Relaxed surfaces of IrOsTeSSbSe (P21)

Miller indices refer to the conventional cell with roughly a = 6.1 Å, b = 6.1 Å, c = 6.1 Å, beta = 89.6°. A slab's termination, or an adsorbate's site, needn't be the most stable one. Unless it was free, the lattice is the bulk crystal's, which may come from another functional.

A (001) slab (4 Ir, 4 Os, 4 S, 4 Sb, 4 Se and 4 Te atoms), relaxed in r2SCAN+rVV10:
24
Lattice="6.1226 0 0 0 6.1315 0 0 0 25.0427" pbc="T T F"
Se 5.342 5.413 7.147
Te 2.233 3.883 7.184
Ir 3.154 0.071 7.976
Os 6.089 3.221 8.227
S 3.823 2.325 8.637
Sb 0.769 0.785 8.656
S 0.793 3.693 10.236
Sb 3.88 5.23 10.203
Os 2.99 2.917 10.88
Ir 0.092 5.935 10.994
Se 2.371 0.6 11.702
Te 5.377 2.179 11.744
Te 2.316 3.618 13.298
Se 5.432 5.196 13.341
Ir 3.153 5.993 14.049
Os 6.051 2.879 14.163
Sb 0.818 0.566 14.84
S 3.855 2.103 14.806
S 0.762 3.471 16.406
Sb 3.83 5.011 16.387
Os 3.028 2.575 16.815
Ir 0.093 5.725 17.067
Se 2.281 0.383 17.896
Te 5.295 1.913 17.859

A (100) slab (4 Ir, 4 Os, 4 S, 4 Sb, 4 Se and 4 Te atoms), relaxed in r2SCAN+rVV10 with the first 12 atoms held:
24
Lattice="6.1226 0 0 0 6.1246 0 0 0 25.1067" pbc="T T F"
Te 2.311 1.023 10.294
S 0.752 4.074 10.319
Os 6.067 1.876 10.999
Os 3.006 4.753 11.082
S 3.814 2.554 11.763
Te 5.373 5.606 11.787
Sb 0.782 2.636 13.319
Se 2.352 5.633 13.367
Ir 3.13 1.839 14.018
Ir 0.069 4.957 14.193
Se 5.413 1.163 14.844
Sb 3.844 4.16 14.892
Sb 0.899 2.612 7.122
Se 2.418 5.579 7.176
Ir 3.124 1.659 8.031
Ir 0.24 4.804 8.274
Se 5.478 1.025 8.618
Sb 3.898 4.04 8.72
Te 2.273 1.154 16.488
S 0.732 4.217 16.484
Os 5.971 2.01 16.996
Os 2.995 4.861 17.132
S 3.831 2.762 17.723
Te 5.297 5.804 17.966

A (010) slab (4 Ir, 4 Os, 4 S, 4 Sb, 4 Se and 4 Te atoms), relaxed in r2SCAN+rVV10 with the first 12 atoms held:
24
Lattice="6.1246 0 0 0.1679 6.1293 0 0 0 25.0961" pbc="T T F"
Se 0.827 0.739 10.292
Te 5.438 3.811 10.251
Os 1.708 3.023 10.946
Ir 4.622 0.088 11.07
S 3.906 2.343 11.753
Sb 2.468 5.343 11.784
Te 0.855 2.318 13.313
Se 5.465 5.391 13.353
Os 4.585 3.106 14.007
Ir 1.671 6.041 14.131
Sb 3.824 0.786 14.845
S 2.386 3.787 14.815
Se 5.38 5.359 7.142
Te 0.722 2.255 7.171
Os 4.556 3.189 8.028
Ir 1.533 6.053 8.119
Sb 3.778 0.79 8.679
S 2.34 3.814 8.673
Te 5.486 3.787 16.427
Se 0.85 0.703 16.527
Os 1.825 3.02 16.827
Ir 4.594 0.064 17.118
S 3.852 2.19 17.66
Sb 2.518 5.216 18.013

A (101) slab (6 Ir, 6 Os, 6 S, 6 Sb, 6 Se and 6 Te atoms), relaxed in r2SCAN+rVV10 with the first 12 atoms held:
36
Lattice="6.1226 0 0 0 8.5469 0 0 0 26.5008" pbc="T T F"
Te 5.373 5.325 11.582
Te 2.311 7.47 11.647
Sb 3.844 2.092 12.709
Se 2.352 4.212 12.702
Ir 0.069 3.148 12.794
Os 6.067 7.559 12.75
S 3.814 7.485 13.769
S 0.752 1.032 13.852
Ir 3.13 5.369 14.827
Os 3.006 0.958 14.871
Se 5.413 4.305 14.919
Sb 0.782 6.425 14.912
Te 1.61 2.847 6.797
Te 5.605 1.058 7.133
Sb 4.032 6.246 8.268
Se 2.494 8.429 8.267
Os 5.909 3.384 8.536
Ir 0.173 7.493 8.562
S 3.853 3.207 9.501
S 0.785 5.302 9.479
Ir 3.137 1.097 10.415
Se 5.402 0.023 10.505
Sb 0.789 2.157 10.528
Os 3.005 5.201 10.46
Te 2.261 3.224 15.955
Te 5.37 1.073 16.052
Sb 3.85 6.26 17.124
Se 2.344 8.418 17.081
Ir 0.051 7.423 17.217
Os 6.108 3.309 17.418
Ir 3.73 1.785 18.026
Os 2.553 4.291 18.23
S 0.665 5.48 18.373
S 4.509 3.599 19.143
Se 5.262 0.184 19.232
Sb 1.278 2.116 19.432
